Relaxed structures from a DFT study of interstitial H in amorphous In2O3

They can include metastable forms and reference structures, such as a clean host or a free molecule. Learned potentials proposed many of the starting structures, and made any amorphous part.

A periodic cell (HIn72O108, charge +1), relaxed in r2SCAN:
181
Lattice="13.4625 0 0 0 13.4625 0 0 0 13.4625" pbc="T T T"
In 5.341 3.249 0.05
O 11.81 6.912 0.099
O 4.011 8.35 0.091
In 0.643 2.936 0.282
O 7.261 7.121 0.277
O 12.435 9.607 0.35
O 9.51 4.644 0.534
O 3.092 11.313 0.463
In 6.939 13.399 0.459
In 4.897 10.319 0.741
In 12.41 0.115 0.837
In 5.317 6.668 0.837
O 1.096 7.168 0.803
O 5.388 1.261 0.921
O 10.886 1.651 0.944
O 12.512 4.199 0.87
In 8.393 10.634 0.86
O 8.188 1.599 1.09
O 0.277 11.957 1.146
In 10.829 8.361 1.265
O 6.57 4.208 1.435
O 2.418 3.334 1.51
O 2.937 0.342 1.643
In 8.145 5.819 1.631
O 3.426 6.212 1.648
O 5.77 12.005 1.736
In 12.903 6.039 1.789
O 8.371 12.406 1.873
O 0.021 1.744 1.968
In 2.652 8.204 1.959
In 9.678 0.449 2.316
In 2.127 11.874 2.29
In 12.892 10.214 2.392
In 11.716 2.904 2.496
O 9.64 7.134 2.501
O 1.499 9.864 2.544
O 4.588 9.204 2.582
In 7.774 2.907 2.665
O 10.653 10.023 2.666
In 4.752 0.233 2.785
O 6.248 6.485 2.788
O 12.616 7.986 2.81
O 7.759 9.779 2.787
In 1.922 1.744 2.926
O 11.491 13.029 2.889
In 2.764 4.775 2.976
O 0.892 5.689 3.253
O 9.756 2.227 3.468
O 11.846 4.799 3.503
O 8.325 4.818 3.564
In 6.32 8.391 3.555
In 7.069 11.657 3.638
O 1.306 13.321 3.687
O 3.666 11.795 3.763
O 6.473 0.191 3.881
O 6.257 2.948 4.026
O 2.564 7.949 4.14
In 9.521 8.636 4.069
O 3.619 1.285 4.352
O 1.843 3.344 4.381
In 6.292 5.014 4.421
In 10.088 5.467 4.383
In 0.487 7.632 4.387
O 12.858 11.17 4.354
In 10.72 11.508 4.365
In 12.933 0.037 4.548
O 12.453 2.151 4.506
O 4.154 4.953 4.521
In 3.831 9.775 4.593
O 8.82 12.341 4.624
In 0.077 4.382 4.833
O 7.794 7.886 4.969
O 5.887 10.556 5.156
O 10.679 7.174 5.268
O 5.031 7.994 5.324
In 2.796 12.963 5.256
In 6.556 1.519 5.473
In 10.678 1.968 5.638
O 10.22 9.915 5.607
In 3.408 6.584 5.676
O 1.091 6.181 5.813
O 11.229 13.174 5.835
In 3.276 2.968 5.894
O 10.292 4.087 6.033
O 13.227 8.678 6.132
O 2.412 10.343 6.065
O 8.612 1.689 6.178
In 0.289 10.731 6.246
O 0.917 12.769 6.28
O 6.855 4.535 6.445
In 6.742 8.749 6.538
In 8.731 12.941 6.597
O 5.051 2.234 6.805
O 13.101 4.016 6.763
In 11.154 8.5 6.796
O 6.683 13.352 6.907
O 3.942 12.76 7.025
O 1.97 1.836 7.114
O 3.741 4.821 7.149
In 5.745 11.46 7.23
In 8.587 3.752 7.262
O 7.664 10.544 7.393
O 2.907 7.505 7.48
In 0.674 7.195 7.634
O 11.496 1.687 7.675
In 11.526 4.949 7.686
O 4.969 9.615 7.911
In 0.123 2.382 7.997
In 5.477 3.98 8.027
In 2.894 9.609 7.975
O 12.068 6.956 8.093
O 12.636 11.062 8.056
In 11.703 13.023 8.116
In 2.039 13.296 8.068
O 6.953 7.577 8.209
In 5.231 0.621 8.329
O 9.697 12.421 8.292
O 9.608 5.311 8.373
O 10.055 8.717 8.595
O 0.157 0.293 8.852
O 8.835 2.534 8.928
In 3.143 5.971 8.933
O 1.135 8.854 8.853
O 1.152 5.602 8.977
In 9.048 10.504 9.002
O 2.247 11.371 9.139
O 12.27 3.704 9.286
O 6.922 4.731 9.394
In 8.233 6.44 9.374
O 5.685 12.207 9.401
O 3.441 0.578 9.495
O 5.667 2.255 9.48
In 5.809 8.624 9.64
In 10.694 2.422 9.818
In 0.261 10.425 9.835
O 4.088 4.38 9.908
O 1.223 2.498 10.037
In 11.235 7.646 9.96
O 4.265 7.215 10.222
O 11.381 0.549 10.395
In 3.331 2.474 10.397
In 7.447 2.72 10.435
O 7.555 9.712 10.427
In 0.393 4.407 10.469
In 3.778 12.079 10.488
O 10.058 11.187 10.734
In 0.109 0.469 10.913
O 6.853 7.106 10.915
O 4.562 10.023 10.887
O 12.489 6.084 10.96
O 12.34 9.035 11.031
In 5.629 5.393 11.059
H 13.342 6.565 11.053
O 9.639 6.9 11.14
In 6.529 11.293 11.357
O 13.157 11.796 11.353
O 8.736 1.465 11.605
O 10.568 3.609 11.605
O 1.685 7.011 11.629
In 3.203 8.522 11.567
In 9.791 13.103 11.552
O 2.246 13.03 11.745
O 1.477 9.701 11.809
O 6.705 3.774 12.017
In 8.022 8.296 12.168
In 11.387 10.622 12.233
O 5.133 12.621 12.209
O 1.313 4.263 12.319
O 3.829 2.27 12.369
In 10.789 5.453 12.481
O 8.009 12.274 12.531
In 0.126 8.19 12.663
O 0.03 1.184 12.792
In 1.283 11.486 12.805
O 4.507 5.296 12.862
In 3.686 0.342 13.166
In 9.473 2.689 13.174
In 2.421 5.773 13.172
O 9.599 9.321 13.239
O 6.711 9.94 13.167
O 10.923 12.439 13.238

A periodic cell (HIn72O108, charge +1), relaxed in HSE06:
181
Lattice="13.4625 0 0 0 13.4625 0 0 0 13.4625" pbc="T T T"
In 5.413 3.237 0.013
O 11.835 6.811 0.016
O 4.171 8.361 0.059
In 0.633 2.916 0.327
O 7.232 7.165 0.307
O 12.448 9.536 0.279
O 9.438 4.687 0.43
In 6.982 13.353 0.543
O 1.1 7.24 0.705
In 4.947 10.411 0.689
O 2.861 10.713 0.724
In 12.442 0.084 0.844
In 5.301 6.669 0.839
O 5.403 1.238 0.901
O 10.968 1.655 1.014
O 8.257 1.59 1.066
O 12.597 4.146 1.077
In 10.896 8.265 1.194
In 8.608 10.449 1.173
O 0.254 11.881 1.163
O 6.621 4.159 1.425
O 2.94 0.187 1.619
O 2.424 3.288 1.556
In 8.117 5.816 1.619
O 3.39 6.261 1.618
In 12.982 6.054 1.743
In 2.676 8.369 1.832
O 5.769 12.023 1.816
O 8.418 12.373 1.813
O 0.064 1.654 1.979
In 9.706 0.443 2.295
In 12.788 10.204 2.344
O 9.589 7.168 2.402
In 2.056 11.765 2.382
O 10.523 10.022 2.534
In 11.811 2.844 2.624
O 4.626 9.241 2.571
In 7.822 2.888 2.654
In 4.723 0.214 2.791
O 6.227 6.43 2.788
O 12.534 7.944 2.766
O 1.319 9.745 2.81
In 1.93 1.699 2.94
O 7.704 9.759 2.932
O 11.457 12.957 2.874
In 2.769 4.802 2.959
O 0.931 5.771 3.232
O 9.75 2.193 3.478
O 8.349 4.813 3.542
O 11.897 4.747 3.617
In 6.248 8.318 3.576
In 6.989 11.642 3.717
O 1.288 13.273 3.701
O 3.621 11.753 3.807
O 6.394 0.159 3.951
O 6.314 2.904 4.017
In 9.454 8.539 4.031
O 2.677 7.929 4.08
O 3.566 1.261 4.332
In 0.599 7.793 4.257
O 1.828 3.373 4.383
In 6.289 4.952 4.402
In 10.11 5.346 4.421
O 12.771 11.144 4.359
In 10.653 11.49 4.38
O 12.418 2.019 4.537
O 4.159 4.971 4.504
In 3.824 9.752 4.61
In 12.905 13.42 4.551
O 8.756 12.297 4.665
In 0.152 4.536 4.877
O 7.73 7.868 4.981
O 10.563 7.107 5.247
O 5.843 10.585 5.241
In 2.775 12.947 5.277
O 5.025 8.021 5.371
In 6.553 1.515 5.51
O 10.181 9.832 5.504
In 10.667 1.889 5.685
O 1.133 6.285 5.748
In 3.425 6.595 5.68
O 11.192 13.125 5.842
In 3.224 2.967 5.913
O 13.189 8.681 6.034
O 10.295 4.002 6.059
O 2.378 10.299 6.069
O 8.597 1.64 6.226
In 0.263 10.717 6.25
O 0.917 12.746 6.296
O 6.833 4.478 6.426
In 6.752 8.822 6.529
In 8.663 12.883 6.645
In 11.126 8.45 6.707
O 4.999 2.23 6.786
O 13.13 4.089 6.785
O 6.636 13.363 6.974
O 1.944 1.837 7.14
O 3.898 12.78 7.063
O 3.706 4.815 7.155
In 8.579 3.774 7.253
In 5.696 11.487 7.282
O 7.65 10.633 7.427
O 2.906 7.49 7.502
In 0.663 7.218 7.555
O 11.577 1.675 7.664
In 11.493 4.948 7.681
O 4.945 9.65 7.935
In 0.121 2.43 8.024
In 5.452 3.977 8.017
O 12.059 6.965 8.03
In 2.876 9.598 7.969
O 12.66 11.129 8.061
In 11.713 13.052 8.109
In 2.014 13.306 8.1
O 9.562 5.426 8.231
O 7.021 7.695 8.212
O 9.71 12.432 8.306
In 5.163 0.643 8.363
O 10.105 8.818 8.524
O 1.056 8.901 8.732
O 0.18 0.32 8.93
O 8.938 2.694 8.96
In 3.105 5.971 8.967
In 9.051 10.536 9.032
O 1.091 5.733 9.066
O 2.237 11.366 9.147
O 12.219 3.779 9.308
In 8.223 6.468 9.347
O 5.772 2.267 9.404
O 6.89 4.794 9.363
O 5.599 12.258 9.496
O 3.401 0.604 9.571
In 5.826 8.645 9.63
In 0.257 10.44 9.821
O 4.08 4.362 9.892
In 11.247 7.737 9.876
In 10.714 2.462 9.975
O 1.196 2.645 10.003
H 0.038 6.647 10.242
O 4.358 7.166 10.18
O 11.379 0.536 10.384
In 3.242 2.522 10.408
In 7.489 2.77 10.404
O 7.516 9.784 10.451
In 3.715 12.008 10.536
In 0.308 4.465 10.554
O 9.973 11.209 10.811
O 12.773 6.462 10.883
O 6.919 7.144 10.938
O 4.569 9.975 10.855
In 0.016 0.376 10.967
In 5.625 5.437 11.035
O 9.713 6.866 11.005
O 12.296 9.14 10.959
In 6.529 11.391 11.354
O 13.181 11.76 11.405
O 9.043 1.717 11.493
In 9.765 13.153 11.542
O 1.927 6.959 11.605
In 3.29 8.499 11.589
O 1.48 9.62 11.704
O 10.959 3.65 11.761
O 2.273 12.891 11.885
O 6.698 3.797 11.954
In 7.899 8.441 12.237
In 11.379 10.633 12.239
O 7.779 12.793 12.199
O 3.878 2.256 12.333
O 1.251 4.289 12.389
In 10.625 5.544 12.398
In 0.115 8.017 12.422
O 4.919 12.234 12.475
O 0.048 1.174 12.799
O 4.55 5.261 12.876
In 1.289 11.312 12.858
In 3.708 0.379 13.162
In 9.662 2.715 13.226
In 2.46 5.757 13.183
O 9.606 9.262 13.239
O 10.919 12.477 13.211
O 6.888 10.128 13.261

A periodic cell (HIn72O108, charge -1), relaxed in r2SCAN:
181
Lattice="13.4625 0 0 0 13.4625 0 0 0 13.4625" pbc="T T T"
O 4.116 8.296 0.008
In 5.545 3.224 0.105
O 7.311 6.97 0.147
In 0.752 2.777 0.186
O 11.774 6.804 0.213
O 12.475 9.504 0.285
In 6.813 13.371 0.511
O 9.644 4.488 0.696
O 1.122 7.232 0.664
In 4.885 10.383 0.668
O 2.796 10.615 0.722
O 12.593 4.147 0.792
In 5.362 6.708 0.822
In 12.313 0.064 0.866
In 8.422 10.638 0.855
O 5.297 1.291 1.033
O 10.785 1.605 0.998
O 8.085 1.554 1.168
O 0.214 11.899 1.197
In 10.841 8.319 1.252
O 6.7 4.184 1.498
O 2.529 3.237 1.559
In 8.221 5.78 1.588
O 3.445 6.265 1.622
O 2.914 0.138 1.659
In 13.005 6.043 1.768
In 2.647 8.366 1.811
O 5.73 11.97 1.82
O 0.038 1.7 1.921
O 8.324 12.386 1.909
In 9.62 0.421 2.396
In 12.789 10.208 2.394
In 2.032 11.774 2.393
In 11.732 2.861 2.459
O 9.62 7.135 2.49
O 4.606 9.228 2.534
O 6.305 6.499 2.745
O 10.638 10.029 2.656
In 4.698 0.169 2.844
In 7.846 2.907 2.764
O 12.563 7.94 2.79
O 7.785 9.77 2.805
In 1.924 1.69 2.938
In 2.846 4.752 2.927
O 1.316 9.771 2.858
O 11.456 13.007 2.924
O 0.98 5.666 3.166
O 11.902 4.763 3.447
O 9.769 2.214 3.524
In 6.301 8.4 3.523
O 8.367 4.845 3.597
In 7.077 11.657 3.654
O 1.281 13.297 3.749
O 3.618 11.757 3.812
O 6.414 0.169 3.97
O 2.655 7.924 4.042
In 9.471 8.626 4.041
O 6.304 2.983 4.097
In 0.57 7.784 4.261
O 3.588 1.234 4.396
O 1.885 3.351 4.383
In 6.361 5.066 4.436
In 10.161 5.451 4.351
In 10.7 11.506 4.424
O 12.469 2.126 4.48
O 4.223 4.97 4.483
O 12.809 11.21 4.467
In 12.913 0.01 4.619
In 3.819 9.753 4.608
O 8.821 12.408 4.636
In 0.13 4.427 4.803
O 7.751 7.888 4.968
O 10.612 7.181 5.245
O 5.9 10.607 5.168
O 5.041 8.034 5.304
In 2.757 12.904 5.337
In 6.552 1.537 5.526
In 3.422 6.585 5.58
O 10.126 9.904 5.599
In 10.73 2.003 5.678
O 1.023 6.24 5.662
In 3.288 2.95 5.907
O 11.179 13.25 5.9
O 10.338 4.102 6.033
O 13.135 8.716 6.002
O 2.451 10.411 6.102
O 8.63 1.74 6.207
In 0.304 10.706 6.387
O 0.9 12.777 6.39
O 6.913 4.623 6.48
In 6.738 8.856 6.501
In 8.755 12.998 6.629
O 13.149 4.041 6.748
O 5.068 2.305 6.846
In 11.1 8.481 6.77
O 6.708 13.445 7.026
O 2.005 1.829 7.135
O 3.747 4.874 7.137
O 3.954 12.85 7.096
In 5.754 11.575 7.211
In 8.635 3.784 7.292
O 2.808 7.562 7.268
O 7.668 10.632 7.394
In 0.62 7.268 7.461
O 11.593 1.787 7.739
In 11.568 4.946 7.699
O 5.002 9.762 7.849
In 5.515 4.114 8.026
In 2.943 9.563 8.043
In 0.289 2.575 8.14
O 12.05 6.966 8.07
O 12.614 11.226 8.139
O 6.86 7.642 8.161
In 11.708 13.139 8.189
In 2.031 13.334 8.167
O 9.636 5.38 8.339
O 9.7 12.451 8.32
In 5.18 0.697 8.419
O 0.946 9.087 8.458
O 10.047 8.724 8.562
O 8.949 2.544 8.946
O 1.148 5.82 8.861
In 3.147 6.139 8.865
O 0.232 0.494 9.038
In 9.064 10.516 8.998
O 2.254 11.385 9.195
In 8.194 6.555 9.26
O 12.354 3.843 9.384
O 7.049 4.748 9.415
O 5.68 2.398 9.467
O 5.65 12.329 9.546
O 3.404 0.663 9.638
In 5.772 8.782 9.595
O 3.827 7.96 9.672
In 10.834 2.449 9.83
In 0.207 10.381 9.84
O 1.501 3.075 9.869
O 4.256 4.696 9.914
In 11.171 7.51 9.975
O 11.309 0.47 10.353
In 3.448 2.7 10.381
In 7.527 2.685 10.411
O 7.506 9.785 10.405
In 0.489 4.853 10.534
In 3.718 12.117 10.597
O 10 11.154 10.772
O 9.351 7.12 10.934
O 6.511 7.226 10.899
O 12.261 9.001 10.935
In 13.439 0.237 11.049
O 4.598 10.166 11.057
In 5.884 5.289 11.183
O 12.401 6.166 11.219
In 6.475 11.343 11.409
O 13.087 11.658 11.434
O 1.931 6.854 11.521
In 3.219 8.565 11.57
In 9.746 13.057 11.586
O 8.6 1.343 11.658
O 10.482 3.466 11.651
O 1.38 9.544 11.668
O 2.169 12.802 11.922
O 4.385 2.258 12.132
O 7.043 3.747 12.117
In 7.95 8.302 12.099
In 11.318 10.5 12.248
O 1.293 4.339 12.406
In 0.021 7.852 12.372
O 7.949 12.257 12.604
O 5.011 12.521 12.552
O 13.06 1.23 12.722
In 11.236 5.026 12.746
H 2.076 1.702 12.887
O 4.65 5.205 12.912
In 1.19 11.203 12.896
In 3.557 0.592 13.157
In 9.286 2.636 13.197
In 2.532 5.762 13.191
O 9.585 9.282 13.245
O 6.732 9.902 13.206
O 10.856 12.341 13.267

A periodic cell (HIn72O108, charge -1), relaxed in HSE06:
181
Lattice="13.4625 0 0 0 13.4625 0 0 0 13.4625" pbc="T T T"
O 4.094 8.301 0.04
In 5.556 3.237 0.073
In 0.749 2.788 0.191
O 11.771 6.803 0.25
O 7.298 7.008 0.169
O 12.429 9.495 0.299
In 6.804 13.374 0.49
O 9.619 4.497 0.652
O 1.11 7.224 0.693
In 4.887 10.354 0.732
O 2.847 10.707 0.704
O 12.598 4.158 0.83
In 5.352 6.702 0.821
In 12.339 0.063 0.858
In 8.366 10.633 0.859
O 5.319 1.315 1.022
O 10.816 1.613 0.998
O 8.107 1.551 1.123
In 10.811 8.335 1.232
O 0.228 11.891 1.174
O 6.712 4.186 1.471
O 2.491 3.267 1.587
In 8.223 5.792 1.574
O 3.437 6.251 1.622
O 2.938 0.162 1.663
In 13.004 6.061 1.799
In 2.64 8.331 1.844
O 5.727 11.985 1.812
O 0.04 1.7 1.919
O 8.323 12.389 1.904
In 9.633 0.418 2.345
In 12.81 10.173 2.382
In 2.045 11.789 2.378
In 11.749 2.846 2.485
O 9.602 7.164 2.466
O 4.593 9.214 2.568
In 7.871 2.913 2.712
O 6.297 6.493 2.748
O 10.654 10.004 2.67
In 4.71 0.192 2.829
O 12.592 7.945 2.833
O 1.349 9.784 2.803
O 7.737 9.785 2.79
In 1.926 1.703 2.928
In 2.823 4.767 2.949
O 11.444 12.993 2.901
O 0.966 5.674 3.203
O 9.75 2.189 3.493
O 11.901 4.742 3.481
In 6.3 8.385 3.532
O 8.377 4.85 3.575
In 7.069 11.654 3.664
O 1.279 13.312 3.725
O 3.594 11.754 3.829
O 6.383 0.142 3.994
In 9.492 8.607 4.042
O 6.347 2.948 4.06
O 2.633 7.927 4.072
In 0.563 7.769 4.315
O 3.577 1.255 4.37
O 1.876 3.36 4.405
In 6.352 5.013 4.395
In 10.159 5.407 4.383
O 12.818 11.201 4.432
In 10.702 11.493 4.409
O 12.43 2.091 4.475
O 4.225 5.007 4.469
In 12.905 0.001 4.568
In 3.814 9.764 4.625
O 8.812 12.344 4.668
In 0.135 4.446 4.833
O 7.754 7.959 4.971
O 5.885 10.624 5.2
O 10.595 7.148 5.254
O 5.04 8.058 5.311
In 2.766 12.953 5.312
In 6.575 1.529 5.516
In 3.446 6.603 5.593
O 10.175 9.876 5.576
In 10.719 1.953 5.694
O 1.001 6.245 5.707
In 3.261 2.941 5.926
O 11.219 13.217 5.876
O 10.325 4.055 6.038
O 13.158 8.725 6.061
O 2.425 10.342 6.121
O 8.634 1.69 6.223
In 0.309 10.735 6.332
O 6.905 4.571 6.443
O 0.934 12.78 6.357
In 6.737 8.896 6.502
In 8.702 12.92 6.647
O 5.059 2.291 6.805
O 13.114 4.029 6.752
In 11.114 8.46 6.764
O 6.684 13.437 7.019
O 1.985 1.837 7.147
O 3.757 4.858 7.13
O 3.931 12.853 7.08
In 5.72 11.576 7.243
In 8.625 3.777 7.279
O 2.827 7.535 7.295
O 7.662 10.673 7.416
In 0.626 7.258 7.514
O 11.592 1.753 7.737
In 11.542 4.941 7.704
O 4.984 9.758 7.877
In 5.511 4.082 8.001
In 2.931 9.547 8.047
In 0.264 2.566 8.141
O 12.049 6.946 8.086
O 12.694 11.232 8.123
O 6.919 7.711 8.168
In 11.719 13.116 8.152
In 2.017 13.325 8.156
O 9.602 5.403 8.279
O 9.734 12.415 8.29
In 5.161 0.702 8.393
O 10.128 8.784 8.563
O 1.012 8.986 8.614
O 1.165 5.797 8.891
In 3.155 6.118 8.871
O 0.225 0.483 9.031
O 8.957 2.603 8.961
In 9.067 10.508 9.015
O 2.26 11.389 9.185
In 8.181 6.541 9.258
O 5.711 2.383 9.421
O 12.322 3.838 9.371
O 7.009 4.767 9.378
O 5.627 12.332 9.517
O 3.398 0.683 9.603
In 5.777 8.775 9.605
O 3.881 7.886 9.734
In 10.824 2.439 9.837
In 0.233 10.382 9.846
O 1.45 3.057 9.886
O 4.229 4.649 9.904
In 11.186 7.541 9.984
O 11.289 0.468 10.343
In 3.394 2.687 10.388
In 7.514 2.683 10.399
O 7.492 9.798 10.422
In 0.451 4.84 10.537
In 3.726 12.134 10.571
O 10.005 11.159 10.779
O 6.538 7.206 10.892
O 9.349 7.16 10.892
In 13.374 0.243 11.027
O 12.275 9.011 10.962
O 4.582 10.177 11.047
In 5.839 5.292 11.145
O 12.395 6.174 11.239
In 6.451 11.342 11.422
O 13.119 11.665 11.424
O 8.641 1.37 11.627
O 1.918 6.893 11.569
In 3.217 8.578 11.583
In 9.734 13.053 11.584
O 10.562 3.452 11.677
O 1.391 9.563 11.717
O 2.225 12.825 11.908
O 4.354 2.289 12.128
O 6.999 3.766 12.062
In 7.948 8.298 12.093
In 11.335 10.522 12.25
O 1.267 4.357 12.411
In 0.034 7.866 12.393
O 5.065 12.614 12.497
O 7.943 12.264 12.593
O 13.099 1.214 12.723
In 11.262 5.027 12.778
H 2.089 1.722 12.92
O 4.641 5.227 12.901
In 1.247 11.256 12.88
In 3.576 0.601 13.152
In 9.347 2.621 13.185
In 2.517 5.766 13.196
O 6.695 9.919 13.206
O 10.888 12.373 13.233
O 9.549 9.305 13.25

A periodic cell (HIn72O108, charge -1), relaxed in r2SCAN:
181
Lattice="13.4625 0 0 0 13.4625 0 0 0 13.4625" pbc="T T T"
In 1.36 2.805 0.135
O 11.827 6.766 0.089
In 5.107 3.181 0.25
In 12.727 0.251 0.427
O 9.551 4.732 0.367
O 7.352 7.202 0.401
O 12.483 9.699 0.371
O 1.145 7.298 0.57
In 4.997 10.345 0.646
In 7.019 13.234 0.57
In 5.361 6.815 0.78
O 5.401 1.129 0.893
O 11.282 1.659 0.945
O 13.265 4.058 0.91
O 2.816 10.496 0.861
O 8.318 1.445 1.023
O 0.351 12.066 1.123
O 6.949 3.865 1.225
In 8.607 10.312 1.248
In 11.05 8.239 1.328
O 3.108 3.233 1.559
In 8.178 5.73 1.643
O 3.441 6.362 1.551
O 2.991 0.064 1.69
O 0.516 1.624 1.73
In 13.105 5.976 1.658
In 2.627 8.439 1.784
O 8.493 12.27 1.829
In 9.999 0.287 1.891
O 5.817 11.908 1.88
In 12.562 10.718 2.339
In 12.231 2.779 2.377
O 9.672 6.999 2.535
O 4.734 9.118 2.484
In 2.032 11.717 2.465
O 10.498 9.911 2.639
O 6.25 6.268 2.732
In 7.924 2.6 2.798
O 12.501 7.658 2.814
O 0.985 9.837 2.839
In 4.751 0.099 2.851
In 2.973 4.828 2.907
O 11.513 12.607 2.879
O 7.72 9.618 3.02
In 2.063 1.596 3.064
O 1.139 5.785 3.114
O 9.796 1.851 3.394
O 12.021 4.66 3.353
O 8.399 4.631 3.523
In 6.243 8.167 3.6
In 6.989 11.563 3.751
O 3.665 11.712 3.833
O 1.307 13.192 3.842
O 6.482 0.16 3.909
O 6.218 2.871 3.915
O 2.67 8.095 3.974
In 9.416 8.427 4.094
In 10.235 5.343 4.168
In 0.566 8.036 4.177
O 12.527 1.89 4.321
O 1.891 3.371 4.304
In 6.36 4.9 4.426
O 3.623 1.136 4.463
In 10.555 11.462 4.522
O 4.212 5.014 4.554
In 3.898 9.739 4.631
In 0.269 4.705 4.707
O 12.691 11.183 4.707
O 8.64 12.13 4.816
In 12.925 13.334 4.775
O 7.686 7.659 5.032
O 10.607 6.961 5.324
O 5.839 10.54 5.29
In 10.674 1.885 5.401
O 5.005 7.965 5.405
In 2.766 12.765 5.447
In 6.382 1.515 5.495
O 10.045 9.743 5.559
O 1.218 6.43 5.653
In 3.393 6.609 5.736
O 10.294 3.949 5.839
In 3.172 2.985 5.936
O 10.96 13.183 5.852
O 13.144 8.694 6.002
O 8.502 1.697 6.053
O 2.424 10.417 6.066
O 6.782 4.352 6.411
O 0.886 12.769 6.498
O 13.061 4.327 6.557
In 6.797 8.699 6.627
In 0.236 10.682 6.553
In 8.624 13.069 6.639
In 11.121 8.43 6.699
O 4.881 2.212 6.803
O 6.553 13.358 6.962
In 8.602 3.671 7.119
O 1.872 1.934 7.205
O 3.666 4.852 7.186
O 11.926 1.619 7.332
O 3.831 12.758 7.263
In 11.338 5.079 7.442
In 5.729 11.449 7.355
In 0.635 7.224 7.534
O 7.622 10.515 7.513
O 2.842 7.539 7.603
In 0.086 2.799 7.894
In 5.412 3.939 8.028
O 9.401 5.473 7.979
O 12.044 6.992 8.017
O 4.978 9.574 7.962
In 2.894 9.654 7.983
In 11.515 13.227 8.162
O 7.13 7.565 8.316
O 12.589 11.423 8.261
In 1.84 13.455 8.329
In 5.101 0.651 8.436
O 0.83 9.199 8.392
O 9.545 12.552 8.375
O 10.274 8.994 8.527
O 9.093 2.521 8.771
O 1.042 5.597 8.881
In 3.037 5.922 9.041
O 12.052 3.95 9.1
In 9.075 10.58 9.06
O 6.037 2.245 9.203
O 2.238 11.347 9.208
O 6.791 4.778 9.407
In 8.331 6.239 9.572
O 5.628 12.256 9.562
O 3.394 0.731 9.728
In 5.909 8.537 9.679
O 0.914 2.719 9.901
O 4.043 4.253 9.926
In 11.297 7.795 9.867
In 0.226 10.536 9.903
O 11.425 0.74 10.235
In 10.65 2.821 10.187
In 7.655 2.906 10.245
O 4.367 7.079 10.189
O 7.59 9.736 10.473
In 3.763 11.933 10.544
In 0.116 0.459 10.617
In 2.893 2.638 10.584
In 0.103 4.675 10.553
O 4.614 9.928 10.82
O 10.005 11.339 10.843
O 9.273 4.5 10.882
O 12.41 6.394 11.024
O 12.304 9.211 11
In 5.598 5.326 11.077
O 6.875 7.044 11.072
O 9.636 7.255 11.059
O 1.88 6.911 11.416
In 6.647 11.358 11.375
In 3.273 8.476 11.482
O 13.155 11.855 11.523
In 9.816 13.323 11.535
O 9.159 1.885 11.561
O 1.456 9.565 11.62
O 11.89 3.769 11.82
O 6.559 3.431 12.02
O 2.43 12.623 12.002
O 1.662 4.229 12.072
In 10.63 5.575 12.186
In 8.081 8.365 12.206
O 7.822 12.866 12.159
In 0.022 7.891 12.288
In 11.332 10.678 12.315
O 0.356 1.29 12.478
O 3.469 2.176 12.544
O 5.068 12.096 12.623
H 12.135 3.38 12.677
O 4.619 5.228 12.941
In 1.24 11.158 12.911
In 8.419 3.137 13.134
In 2.511 5.843 13.09
In 3.758 0.214 13.211
O 9.732 9.252 13.322
O 6.983 10.063 13.261
O 10.921 12.632 13.274
O 4.209 8.37 13.369
